Relaxed structures: P63cm YInO3(10-10) on F-43m BeTe(100)

2 cells of YInO3(10-10) on 10 of BeTe(100), with [1-210] along [02-1]; the film is strained by +2.9% and +0.6% in the plane and −1.5% along its normal. The learned potential PET-MAD placed the film on the substrate, for up to three pairs of terminations. DFT then relaxed up to 6 Å on each side of the interface, with the rest of the substrate held and the rest of the film rigid, and the same atoms of each slab alone.

The interface (70 Be, 48 In, 144 O, 70 Te and 48 Y atoms), relaxed in r2SCAN+rVV10:
380
Lattice="-3.9915 11.9745 0 -11.9745 -3.9915 0 0 0 53.76" pbc="T T F"
Te -5.982 -0.202 7.175
Te -9.977 0.2 7.178
Te -1.994 0.2 7.178
Te -9.974 3.789 7.175
Te -1.991 3.789 7.175
Te -13.968 4.192 7.178
Te -5.985 4.192 7.178
Te -13.965 7.781 7.175
Te -5.982 7.781 7.175
Te -9.977 8.183 7.178
Be -9.898 -1.996 7.421
Be -13.89 1.995 7.421
Be -5.907 1.995 7.421
Be -9.898 5.987 7.421
Be -5.907 9.978 7.421
Be -11.971 -3.981 8.64
Be -11.971 -0.008 8.643
Be -7.98 0.01 8.64
Be -3.988 -0.008 8.643
Be -11.971 4.002 8.64
Be -7.979 3.984 8.643
Be -3.988 4.002 8.64
Be -11.971 7.975 8.643
Be -7.98 7.993 8.64
Be -3.988 7.975 8.643
Te -11.96 -1.996 10.099
Te -7.998 -1.993 10.089
Te -11.989 1.998 10.089
Te -7.968 1.995 10.099
Te -4.006 1.998 10.089
Te -11.96 5.987 10.099
Te -7.998 5.99 10.089
Te -3.977 5.987 10.099
Te -7.968 9.978 10.099
Te -4.006 9.981 10.089
Be -9.979 -1.996 11.496
Be -5.987 -1.996 11.496
Be -9.979 1.996 11.496
Be -5.987 1.996 11.496
Be -1.996 1.996 11.496
Be -13.97 5.987 11.496
Be -9.979 5.987 11.496
Be -5.987 5.987 11.496
Be -1.996 5.987 11.496
Be -5.987 9.979 11.496
Te -9.979 0 12.907
Te -5.987 0 12.907
Te -1.996 0 12.907
Te -13.97 3.991 12.907
Te -9.979 3.991 12.907
Te -5.987 3.991 12.907
Te -1.996 3.991 12.907
Te -13.97 7.983 12.907
Te -9.979 7.983 12.907
Te -5.987 7.983 12.907
Be -11.975 0 14.318
Be -7.983 0 14.318
Be -3.991 0 14.318
Be 0 0 14.318
Be -11.975 3.991 14.318
Be -7.983 3.991 14.318
Be -3.991 3.991 14.318
Be -11.975 7.983 14.318
Be -7.983 7.983 14.318
Be -3.991 7.983 14.318
Te -11.975 -1.996 15.729
Te -7.983 -1.996 15.729
Te -11.975 1.996 15.729
Te -7.983 1.996 15.729
Te -3.991 1.996 15.729
Te -11.975 5.987 15.729
Te -7.983 5.987 15.729
Te -3.991 5.987 15.729
Te -7.983 9.979 15.729
Te -3.991 9.979 15.729
Be -9.979 -1.996 17.141
Be -5.987 -1.996 17.141
Be -9.979 1.996 17.141
Be -5.987 1.996 17.141
Be -1.996 1.996 17.141
Be -13.97 5.987 17.141
Be -9.979 5.987 17.141
Be -5.987 5.987 17.141
Be -1.996 5.987 17.141
Be -5.987 9.979 17.141
Te -9.979 0 18.552
Te -5.987 0 18.552
Te -1.996 0 18.552
Te -13.97 3.991 18.552
Te -9.979 3.991 18.552
Te -5.987 3.991 18.552
Te -1.996 3.991 18.552
Te -13.97 7.983 18.552
Te -9.979 7.983 18.552
Te -5.987 7.983 18.552
Be -3.99 3.978 19.942
Be -11.978 8.006 19.922
Be -4.011 8.001 19.949
Be -11.978 -3.975 19.96
Be -11.97 -0.057 19.964
Be -7.995 -0.012 19.965
Be -3.988 0.011 19.973
Be -11.943 3.964 19.955
Be -7.995 4.01 19.967
Be -7.968 8.02 19.976
Te -11.912 6.01 21.267
Te -3.965 5.986 21.299
Te -12.031 -2.024 21.429
Te -8.025 -2.013 21.37
Te -11.916 1.918 21.363
Te -8.052 1.994 21.372
Te -4.028 2.007 21.362
Te -7.917 6.025 21.374
Te -7.966 10.015 21.438
Te -4.02 10.015 21.358
Be -13.904 5.884 22.616
Be -13.947 2.014 22.667
Be -6.054 1.998 22.73
Be -9.946 6.11 22.704
Be -10.015 -2.074 22.822
Be -6.029 -1.97 22.782
Be -5.877 6.006 22.774
Be -9.988 1.857 22.883
Be -2.102 2.022 22.863
Be -5.973 10.052 22.873
Te -13.553 3.95 23.988
Te -6.375 0.031 24.078
Te -9.953 4.061 24.055
Te -14.005 7.805 24.058
Te -5.896 4.007 24.163
Te -2.137 4.101 24.157
Te -9.816 8.008 24.229
Te -5.651 8.021 24.162
Te -2.238 0.21 24.541
Te -10.056 -0.301 24.559
Be -3.382 8.526 25.244
Be -12.29 -0.926 25.308
Be -7.973 4.394 25.285
Be -11.908 7.707 25.281
Be -4.647 0.468 25.513
O -12.764 -1.087 26.726
O -12.132 7.742 26.748
O -3.385 9.025 26.65
In -8.47 -1.791 26.831
O -4.83 1.137 26.829
In -2.831 2.154 26.773
In -10.469 4.001 26.819
O -8.139 4.354 26.761
O -6.438 -1.635 27.042
O -10.188 1.97 27.046
In -5.39 8.14 26.999
O -6.37 9.949 27.017
Y -12.345 1.301 27.144
Y -14.506 7.204 27.088
Y -8.537 9.121 27.115
Y -6.197 3.131 27.168
O -12.47 3.493 27.191
O -7.243 7.299 27.214
O -10.272 -2.609 27.341
O -4.042 3.707 27.288
O -2.259 1.27 28.63
O -7.273 1.901 28.647
O -10.297 5.201 28.579
In -11.379 7.061 28.617
O -4.334 7.232 28.64
Y -11.881 -1.968 28.744
O -8.373 -0.703 28.733
Y -6.013 -0.097 28.72
In -9.322 1.152 28.693
Y -13.958 4.009 28.687
In -4.008 5.126 28.748
O -1.944 5.627 28.708
Y -7.978 5.945 28.693
O -13.38 6.228 28.698
In -6.098 11.121 28.661
O -3.991 11.577 28.701
O -4.222 -1.402 28.823
O -11.366 0.254 28.811
O -6.127 4.602 28.8
O -9.452 7.889 28.754
O -5.054 1.336 30.322
O -12.446 3.507 30.343
O -7.067 7.32 30.35
O -10.443 -2.527 30.401
In -3.05 2.088 30.445
In -10.391 4.109 30.45
O -12.047 7.951 30.44
In -8.398 -1.918 30.473
Y -12.521 1.164 30.545
O -10.004 2.032 30.489
Y -6.517 3.143 30.548
O -4.024 3.964 30.517
Y -14.532 7.142 30.53
In -5.066 8.092 30.476
Y -8.531 9.122 30.537
O -6.037 9.973 30.47
O -3.082 8.834 30.643
O -6.374 -1.32 30.661
O -1.077 2.849 30.658
O -8.355 4.651 30.653
O -7.336 1.666 32.122
O -2.072 5.834 32.125
O -9.332 7.653 32.122
O -4.068 11.821 32.125
Y -11.529 -1.824 32.273
O -9.048 -0.987 32.273
Y -5.541 0.164 32.271
O -3.046 0.971 32.272
In -9.378 1.093 32.268
Y -13.525 4.163 32.273
O -11.044 5 32.273
In -4.058 5.085 32.276
Y -7.537 6.151 32.271
O -5.042 6.958 32.272
In -11.374 7.08 32.268
In -6.054 11.072 32.276
O -11.442 0.504 32.415
O -6.073 4.348 32.415
O -13.437 6.492 32.415
O -8.069 10.335 32.415
O -10.364 -2.729 34.056
In -8.378 -1.906 34.055
O -6.42 -1.08 34.056
Y -12.956 1.012 34.056
O -5.151 1.593 34.056
In -3.055 2.088 34.057
O -9.335 2.23 34.055
O -0.99 2.591 34.056
Y -6.968 3.008 34.056
O -12.36 3.258 34.056
In -10.374 4.082 34.055
O -3.337 4.186 34.058
O -8.416 4.907 34.056
Y -14.952 6.999 34.056
O -7.147 7.58 34.056
In -5.051 8.076 34.057
O -11.33 8.217 34.055
O -2.986 8.578 34.056
Y -8.964 8.996 34.056
O -5.332 10.173 34.058
O -11.443 0.505 35.697
O -6.072 4.347 35.698
O -13.438 6.492 35.697
O -8.068 10.335 35.698
Y -11.53 -1.825 35.841
O -9.047 -0.987 35.839
Y -5.541 0.163 35.84
O -3.047 0.971 35.842
In -9.379 1.093 35.843
Y -13.525 4.163 35.841
O -11.043 5.001 35.839
In -4.058 5.085 35.839
Y -7.537 6.15 35.84
O -5.043 6.958 35.842
In -11.374 7.08 35.843
In -6.054 11.072 35.839
O -7.337 1.666 35.99
O -2.073 5.836 35.989
O -9.332 7.653 35.99
O -4.069 11.823 35.989
O -6.338 -1.328 37.475
O -1.075 2.841 37.478
O -8.334 4.659 37.475
O -3.07 8.828 37.478
In -8.38 -1.9 37.621
Y -12.527 1.169 37.626
O -10.046 2.006 37.626
In -3.061 2.091 37.629
Y -6.539 3.157 37.624
O -4.044 3.964 37.625
In -10.376 4.087 37.621
Y -14.523 7.156 37.626
O -12.042 7.994 37.626
In -5.056 8.078 37.629
Y -8.534 9.145 37.624
O -6.04 9.952 37.625
O -10.444 -2.489 37.768
O -5.076 1.354 37.768
O -12.44 3.498 37.768
O -7.071 7.341 37.768
Y -11.958 -1.982 39.41
O -8.337 -0.764 39.408
Y -5.97 0.015 39.409
O -11.362 0.264 39.409
In -9.376 1.088 39.408
O -2.339 1.192 39.411
O -7.418 1.913 39.409
Y -13.954 4.006 39.41
O -6.149 4.587 39.409
In -4.053 5.082 39.41
O -10.332 5.223 39.408
O -1.988 5.585 39.409
Y -7.966 6.002 39.409
O -13.358 6.251 39.409
In -11.372 7.075 39.408
O -4.335 7.18 39.411
O -9.414 7.9 39.409
O -8.145 10.574 39.409
In -6.048 11.069 39.41
O -3.984 11.572 39.409
O -10.445 -2.489 41.05
O -12.441 3.498 41.05
O -5.074 1.354 41.051
O -7.07 7.341 41.051
In -8.381 -1.901 41.195
Y -12.527 1.169 41.194
O -10.045 2.007 41.191
In -3.06 2.091 41.192
Y -6.539 3.157 41.193
O -4.045 3.965 41.195
In -10.377 4.087 41.195
Y -14.523 7.156 41.194
O -12.04 7.994 41.191
In -5.056 8.078 41.192
Y -8.535 9.144 41.193
O -6.041 9.952 41.195
O -6.339 -1.328 41.343
O -1.075 2.842 41.342
O -8.335 4.659 41.343
O -3.071 8.829 41.342
O -7.347 1.688 42.814
O -2.078 5.84 42.814
O -9.343 7.675 42.814
O -4.073 11.828 42.814
Y -11.538 -1.833 42.928
Y -5.549 0.159 42.924
Y -13.534 4.154 42.928
Y -7.545 6.146 42.924
O -8.996 -1.004 43.01
O -3.019 1.015 43.013
In -9.37 1.084 42.965
O -10.992 4.983 43.01
In -4.06 5.108 42.968
O -5.015 7.003 43.013
In -11.366 7.072 42.965
In -6.055 11.095 42.968
O -11.431 0.481 43.118
O -6.071 4.357 43.118
O -13.427 6.469 43.118
O -8.066 10.344 43.118
O -10.376 -2.779 44.67
O -5.188 1.608 44.668
O -12.371 3.208 44.67
O -7.183 7.596 44.668
In -8.349 -1.948 44.813
O -6.378 -1.07 44.796
Y -12.951 1.013 44.825
O -9.313 2.221 44.757
In -3.068 2.162 44.813
O -0.962 2.644 44.8
Y -6.967 3.019 44.823
In -10.345 4.039 44.813
O -3.333 4.237 44.76
O -8.374 4.917 44.796
Y -14.947 7 44.825
In -5.063 8.149 44.813
O -11.309 8.208 44.757
O -2.958 8.631 44.8
Y -8.963 9.006 44.823
O -5.328 10.224 44.76
Y -11.401 -1.858 46.334
Y -5.457 0.255 46.333
Y -13.397 4.129 46.334
Y -7.453 6.242 46.333
In -2.185 -0.636 46.416
O -11.345 0.453 46.387
In -9.32 0.82 46.411
O -6.019 4.428 46.387
In -4.181 5.351 46.416
O -13.34 6.441 46.387
In -11.316 6.807 46.411
O -8.015 10.415 46.387
O -9.157 -1.264 46.589
O -0.278 0.087 46.597
O -3.304 1.129 46.587
O -7.363 1.387 46.595
O -11.153 4.723 46.589
O -2.273 6.074 46.597
O -5.3 7.117 46.587
O -9.358 7.374 46.595

The strained slab of P63cm YInO3(10-10) alone (48 In, 144 O and 48 Y atoms), relaxed in r2SCAN+rVV10:
240
Lattice="-3.9915 11.9745 0 -11.9745 -3.9915 0 0 0 33.6" pbc="T T F"
O -6.345 -1.602 6.957
O -10.148 1.748 6.954
O -1.255 3.084 6.956
O -4.283 4.109 6.957
O -8.341 4.385 6.957
O -12.144 7.735 6.954
O -3.25 9.071 6.956
O -6.279 10.097 6.957
In -8.309 -2.162 7.12
In -3.162 2.352 7.12
In -10.305 3.826 7.12
In -5.158 8.34 7.12
O -10.337 -2.539 7.165
Y -12.389 1.142 7.204
O -5.01 1.438 7.165
Y -6.438 3.249 7.205
O -12.332 3.448 7.165
Y -14.385 7.13 7.204
O -7.006 7.425 7.165
Y -8.434 9.236 7.205
Y -11.937 -1.975 8.712
Y -5.952 0.028 8.713
In -9.335 1.049 8.722
O -7.362 1.928 8.743
Y -13.932 4.012 8.712
In -4.051 5.156 8.725
O -1.947 5.638 8.742
Y -7.948 6.015 8.713
In -11.33 7.037 8.722
O -9.358 7.915 8.743
In -6.047 11.143 8.725
O -3.943 11.625 8.742
O -8.296 -0.77 8.775
O -2.316 1.248 8.775
O -10.292 5.217 8.775
O -4.312 7.235 8.775
O -4.174 -1.379 8.87
O -11.358 0.216 8.869
O -6.17 4.609 8.87
O -13.353 6.204 8.869
O -10.423 -2.508 10.419
O -5.059 1.364 10.418
O -12.418 3.479 10.419
O -7.055 7.352 10.418
O -9.986 1.993 10.521
O -4.011 4.008 10.523
O -11.982 7.98 10.521
O -6.006 9.995 10.523
In -8.36 -1.904 10.565
Y -12.525 1.164 10.605
In -3.047 2.117 10.565
Y -6.536 3.153 10.606
In -10.355 4.083 10.565
Y -14.521 7.152 10.605
In -5.043 8.104 10.565
Y -8.532 9.141 10.606
O -6.333 -1.304 10.723
O -1.065 2.853 10.724
O -8.329 4.683 10.723
O -3.061 8.84 10.724
O -7.323 1.669 12.189
O -2.06 5.838 12.192
O -9.319 7.657 12.189
O -4.055 11.825 12.192
Y -11.516 -1.821 12.34
O -9.035 -0.984 12.34
Y -5.528 0.167 12.338
O -3.034 0.974 12.339
In -9.365 1.097 12.335
Y -13.512 4.166 12.34
O -11.031 5.003 12.34
In -4.045 5.088 12.343
Y -7.524 6.154 12.338
O -5.029 6.961 12.339
In -11.361 7.084 12.335
In -6.041 11.075 12.343
O -11.429 0.508 12.482
O -6.061 4.351 12.481
O -13.425 6.495 12.482
O -8.056 10.338 12.481
O -10.351 -2.726 14.123
In -8.365 -1.902 14.122
O -6.408 -1.077 14.123
Y -12.943 1.016 14.123
O -5.138 1.597 14.123
In -3.042 2.092 14.124
O -9.322 2.233 14.122
O -0.977 2.595 14.123
Y -6.955 3.012 14.123
O -12.347 3.261 14.123
In -10.361 4.085 14.122
O -3.324 4.189 14.125
O -8.403 4.91 14.123
Y -14.939 7.003 14.123
O -7.134 7.584 14.123
In -5.038 8.079 14.124
O -11.317 8.22 14.122
O -2.973 8.582 14.123
Y -8.951 8.999 14.123
O -5.32 10.177 14.125
O -11.43 0.508 15.764
O -6.059 4.351 15.764
O -13.426 6.495 15.764
O -8.055 10.338 15.764
Y -11.517 -1.821 15.908
O -9.034 -0.983 15.905
Y -5.528 0.167 15.907
O -3.034 0.974 15.909
In -9.366 1.097 15.909
Y -13.512 4.166 15.908
O -11.03 5.004 15.905
In -4.045 5.088 15.906
Y -7.524 6.154 15.907
O -5.03 6.962 15.909
In -11.362 7.084 15.909
In -6.041 11.076 15.906
O -7.324 1.669 16.057
O -2.06 5.839 16.055
O -9.32 7.656 16.057
O -4.056 11.826 16.055
O -6.325 -1.324 17.542
O -1.062 2.844 17.545
O -8.321 4.663 17.542
O -3.058 8.831 17.545
In -8.367 -1.897 17.688
Y -12.514 1.173 17.692
O -10.033 2.01 17.693
In -3.048 2.094 17.696
Y -6.526 3.161 17.691
O -4.032 3.968 17.692
In -10.363 4.09 17.688
Y -14.51 7.16 17.692
O -12.029 7.997 17.693
In -5.043 8.082 17.696
Y -8.522 9.148 17.691
O -6.027 9.955 17.692
O -10.431 -2.486 17.835
O -5.063 1.358 17.834
O -12.427 3.501 17.835
O -7.058 7.345 17.834
Y -11.945 -1.978 19.476
O -8.324 -0.761 19.475
Y -5.957 0.018 19.476
O -11.349 0.268 19.476
In -9.363 1.091 19.475
O -2.326 1.196 19.478
O -7.405 1.917 19.476
Y -13.941 4.009 19.476
O -6.136 4.59 19.476
In -4.04 5.085 19.477
O -10.32 5.227 19.475
O -1.975 5.588 19.476
Y -7.953 6.006 19.476
O -13.345 6.255 19.476
In -11.359 7.079 19.475
O -4.322 7.183 19.478
O -9.401 7.904 19.476
O -8.132 10.577 19.476
In -6.035 11.073 19.477
O -3.971 11.575 19.476
O -10.432 -2.485 21.117
O -5.061 1.357 21.117
O -12.428 3.502 21.117
O -7.057 7.345 21.117
In -8.368 -1.897 21.262
Y -12.515 1.173 21.261
O -10.032 2.01 21.258
In -3.047 2.095 21.259
Y -6.526 3.16 21.26
O -4.032 3.968 21.262
In -10.364 4.09 21.262
Y -14.51 7.16 21.261
O -12.027 7.998 21.258
In -5.043 8.082 21.259
Y -8.522 9.148 21.26
O -6.028 9.955 21.262
O -6.326 -1.325 21.41
O -1.062 2.845 21.408
O -8.322 4.663 21.41
O -3.058 8.833 21.408
O -7.334 1.692 22.881
O -2.065 5.844 22.881
O -9.33 7.679 22.881
O -4.061 11.831 22.881
Y -11.525 -1.83 22.994
Y -5.536 0.162 22.991
In -9.358 1.088 23.032
Y -13.521 4.157 22.994
In -4.047 5.111 23.034
Y -7.532 6.15 22.991
In -11.353 7.075 23.032
In -6.043 11.098 23.034
O -8.983 -1.001 23.077
O -3.007 1.019 23.079
O -10.979 4.987 23.077
O -5.002 7.006 23.079
O -11.418 0.485 23.185
O -6.058 4.361 23.185
O -13.414 6.472 23.185
O -8.054 10.348 23.185
O -10.363 -2.776 24.737
O -5.175 1.612 24.735
O -12.358 3.211 24.737
O -7.17 7.599 24.735
O -9.3 2.224 24.823
O -3.32 4.241 24.827
O -11.296 8.211 24.823
O -5.315 10.228 24.827
In -8.336 -1.945 24.88
O -6.365 -1.067 24.863
Y -12.939 1.017 24.892
In -3.055 2.165 24.88
O -0.949 2.647 24.867
Y -6.954 3.022 24.89
In -10.332 4.043 24.88
O -8.361 4.92 24.863
Y -14.934 7.004 24.892
In -5.05 8.152 24.88
O -2.945 8.635 24.867
Y -8.95 9.01 24.89
Y -11.388 -1.855 26.401
Y -5.444 0.258 26.4
Y -13.384 4.133 26.401
Y -7.44 6.246 26.4
In -2.172 -0.633 26.482
O -11.332 0.457 26.453
In -9.307 0.824 26.478
O -6.006 4.432 26.454
In -4.168 5.354 26.482
O -13.327 6.444 26.453
In -11.303 6.811 26.478
O -8.002 10.419 26.454
O -9.144 -1.26 26.656
O -0.265 0.091 26.664
O -3.291 1.133 26.654
O -7.35 1.391 26.662
O -11.14 4.727 26.656
O -2.26 6.078 26.664
O -5.287 7.12 26.654
O -9.346 7.378 26.662
